Relaxed point defects in ThFe2SiC (Cmcm)

Each is one defect in a periodic cell, named by the atoms that it adds and removes. Nearby atoms may have rearranged, and its site needn't be the most stable one. Unless it was free, the lattice is the bulk crystal's, which may come from another functional.

One interstitial H atom (C8Fe16HSi8Th8, net moment 0.1 μB), relaxed in r2SCAN with the lattice free:
41
Lattice="-7.5235 0.0001 0.0003 3.7617 0.0068 -7.2088 -7.5233 -11.006 7.2206" pbc="T T T"
Th -1.895 -0.556 -5.397
Th 1.866 -0.564 -5.42
Fe -5.657 -3.695 -4.004
Fe -1.895 -3.699 -4.006
C -3.772 -0.046 -3.604
C -0.018 -0.046 -3.604
Fe -3.779 -1.893 -3.205
Fe -0.012 -1.893 -3.206
Si -7.528 -8.07 -1.787
Si -3.787 -8.071 -1.788
Th -7.542 -5.027 -1.806
Th -3.772 -5.028 -1.806
Si -5.657 -2.592 -1.804
Si -1.895 -2.58 -1.806
Fe -9.419 -7.402 -0.391
Fe -5.657 -7.356 -0.428
Fe -7.537 -1.902 -0.401
Fe -3.777 -1.902 -0.401
C -5.657 -5.531 -0.008
C -1.895 -5.546 0
C -7.541 -0.053 0.001
C -3.773 -0.053 0.001
Fe -7.581 -9.202 0.402
Fe -3.733 -9.202 0.402
Fe -5.657 -3.693 0.4
Fe -1.895 -3.694 0.399
Si -5.657 -8.487 1.66
Th -7.543 -6.053 1.796
Th -3.772 -6.053 1.796
Si -7.537 -3.011 1.804
Si -3.777 -3.011 1.804
Si -9.419 -8.51 1.852
Fe -11.358 -9.202 3.211
Fe -7.48 -9.201 3.21
H -5.653 -9.059 3.592
C -9.419 -5.551 3.601
C -5.657 -5.555 3.599
Fe -9.419 -7.392 4.008
Fe -5.657 -7.389 3.997
Th -13.18 -10.57 5.444
Th -9.418 -10.535 5.416
